Relaxed surfaces of FLiBaTe (P4/nmm)

Miller indices refer to the conventional cell with roughly a = 4.5 Å, c = 9.7 Å. A slab's termination, or an adsorbate's site, needn't be the most stable one. Unless it was free, the lattice is the bulk crystal's, which may come from another functional.

A (102) slab (8 Ba, 8 F, 8 Li and 8 Te atoms), relaxed in r2SCAN+rVV10:
32
Lattice="4.5038 0 0 0 13.1593 0 0 0 27.2916" pbc="T T F"
Li 3.378 5.677 8.007
F 3.378 12.223 8.008
Te 3.378 2.995 8.383
Ba 1.126 0.272 8.833
Ba 3.378 9.803 8.781
Te 1.126 7.043 8.882
Li 1.126 4.178 9.399
F 1.126 10.816 9.558
Li 3.378 2.725 11.097
F 3.378 9.303 11.265
Te 3.378 13.125 11.698
Ba 3.378 6.711 11.85
Te 1.126 3.925 12.266
Ba 1.126 10.345 12.251
Li 1.126 1.19 12.806
F 1.126 7.757 12.824
F 3.378 6.23 14.467
Li 3.378 12.797 14.485
Ba 3.378 3.642 15.041
Te 3.378 10.062 15.025
Ba 1.126 7.276 15.442
Te 1.126 0.862 15.593
F 1.126 4.684 16.026
Li 1.126 11.262 16.194
F 3.378 3.171 17.734
Li 3.378 9.809 17.893
Te 3.378 6.944 18.409
Ba 3.378 0.556 18.459
Ba 1.126 4.184 18.511
Te 1.126 10.992 18.908
F 1.126 1.764 19.284
Li 1.126 8.31 19.284

A (101) slab (6 Ba, 6 F, 6 Li and 6 Te atoms), relaxed in r2SCAN+rVV10:
24
Lattice="4.5038 0 0 0 10.5978 0 0 0 27.1848" pbc="T T F"
Ba 3.378 6.055 8.25
Li 3.378 1.856 8.632
F 1.126 7.016 8.654
Te 1.126 3.4 9.01
Te 3.378 9.989 9.749
Li 1.126 0.842 10.371
F 3.378 6.299 10.702
Ba 1.126 7.685 11.25
Ba 3.378 4.018 12
Li 3.378 -0.001 12.461
F 1.126 5.327 12.579
Te 1.126 1.472 13.17
Te 3.378 8.239 14.015
F 3.378 4.384 14.606
Li 1.126 9.713 14.723
Ba 1.126 5.694 15.185
Ba 3.378 2.026 15.934
F 1.126 3.413 16.483
Li 3.378 8.869 16.814
Te 1.126 10.32 17.436
Te 3.378 6.312 18.175
F 3.378 2.696 18.531
Li 1.126 7.856 18.553
Ba 1.126 3.657 18.934

A (112) slab (8 Ba, 8 F, 8 Li and 8 Te atoms), relaxed in r2SCAN+rVV10:
32
Lattice="6.3694 0 0 0 11.5152 0 0 0 24.8604" pbc="T T F"
Te 3.185 6.328 8.057
Ba 0 0.245 8.172
Li 1.806 4.142 8.586
Li 4.563 4.142 8.586
F 1.413 9.792 8.55
F 4.957 9.792 8.55
Te 3.185 1.764 8.738
Ba 0 7.658 8.997
Ba 3.185 9.918 10.398
Te 0 4.393 10.606
Li 1.612 2.196 11.089
Li 4.757 2.196 11.089
F 1.563 7.975 11.139
F 4.806 7.975 11.139
Ba 3.185 5.948 11.632
Te 0 11.504 11.571
Ba 0 8.274 13.228
Te 3.185 2.719 13.29
F 1.622 6.248 13.721
F 4.748 6.248 13.721
Li 1.572 0.511 13.772
Li 4.797 0.511 13.772
Te 3.185 9.83 14.254
Ba 0 4.304 14.463
Ba 3.185 6.564 15.863
Te 0 0.944 16.122
F 1.772 4.43 16.31
F 4.597 4.43 16.31
Li 1.379 10.081 16.275
Li 4.991 10.081 16.275
Ba 3.185 2.462 16.688
Te 0 7.894 16.803

A (103) slab (8 Ba, 8 F, 8 Li and 8 Te atoms), relaxed in r2SCAN+rVV10:
32
Lattice="4.5038 0 0 0 16.5708 0 0 0 25.245" pbc="T T F"
Te 3.378 2.644 8.073
Li 3.378 5.348 8.101
F 1.126 14.188 8.078
Ba 1.126 0.008 8.229
Te 1.126 6.485 9.227
Li 1.126 3.634 9.332
F 3.378 11.693 9.31
Ba 3.378 9.214 9.674
Ba 1.126 12.782 10.148
F 1.126 10.044 10.607
Te 3.378 15.688 10.691
Li 3.378 1.921 10.778
Li 1.126 0.09 12.037
F 3.378 8.269 12.041
Te 1.126 2.852 12.109
Ba 3.378 5.61 12.062
Te 3.378 11.927 13.136
F 1.126 6.511 13.204
Ba 1.126 9.169 13.183
Li 3.378 14.69 13.208
Li 1.126 12.859 14.467
F 3.378 4.736 14.638
Te 1.126 15.662 14.554
Ba 3.378 1.998 15.097
Ba 1.126 5.566 15.571
F 1.126 3.087 15.935
Li 3.378 11.146 15.913
Te 3.378 8.295 16.018
Ba 3.378 14.772 17.016
Li 1.126 9.432 17.144
F 3.378 0.592 17.167
Te 1.126 12.136 17.172

A (001) slab (4 Ba, 4 F, 4 Li and 4 Te atoms), relaxed in r2SCAN+rVV10:
16
Lattice="4.5038 0 0 0 4.5038 0 0 0 34.9864" pbc="T T F"
Li 3.378 1.126 8.213
Te 3.378 3.378 9.473
Ba 1.126 1.126 11.292
F 3.378 1.126 12.688
F 1.126 3.378 12.701
Ba 3.378 3.378 14.098
Te 1.126 1.126 15.849
Li 3.378 1.126 17.493
Li 1.126 3.378 17.493
Te 3.378 3.378 19.138
Ba 1.126 1.126 20.888
F 3.378 1.126 22.286
F 1.126 3.378 22.298
Ba 3.378 3.378 23.694
Te 1.126 1.126 25.513
Li 1.126 3.378 26.774

A (102) slab (12 Ba, 12 F, 12 Li and 12 Te atoms), relaxed in r2SCAN+rVV10 with the first 16 atoms held:
48
Lattice="4.5038 0 0 0 13.1593 0 0 0 33.8583" pbc="T T F"
F 3.378 6.223 14.467
Li 3.378 12.802 14.467
Te 3.378 10.061 14.982
Ba 3.378 3.658 15.148
Ba 1.126 7.246 15.427
Te 1.126 0.843 15.593
F 1.126 4.681 16.108
Li 1.126 11.261 16.108
F 3.378 3.14 17.75
Li 3.378 9.72 17.75
Te 3.378 6.978 18.265
Ba 3.378 0.576 18.431
Ba 1.126 4.163 18.71
Te 1.126 10.919 18.877
F 1.126 1.598 19.392
Li 1.126 8.178 19.392
Li 3.378 5.679 7.997
F 3.378 12.226 7.991
Te 3.378 3.001 8.409
Ba 1.126 0.278 8.828
Ba 3.378 9.802 8.756
Te 1.126 7.044 8.872
Li 1.126 4.178 9.434
F 1.126 10.816 9.531
Li 3.378 2.73 11.133
F 3.378 9.293 11.245
Te 3.378 13.114 11.688
Ba 3.378 6.694 11.845
Ba 1.126 10.338 12.213
Te 1.126 3.924 12.306
Li 1.126 1.193 12.808
F 1.126 7.757 12.815
F 3.378 0.064 21.043
Li 3.378 6.628 21.05
Te 3.378 3.897 21.552
Ba 3.378 10.642 21.646
Ba 1.126 1.127 22.013
Te 1.126 7.867 22.17
F 1.126 11.687 22.613
Li 1.126 5.091 22.725
F 3.378 10.165 24.327
Li 3.378 3.643 24.424
Te 3.378 0.777 24.986
Ba 3.378 7.543 25.03
Ba 1.126 11.179 25.102
Te 1.126 4.82 25.45
Li 1.126 2.142 25.861
F 1.126 8.754 25.867
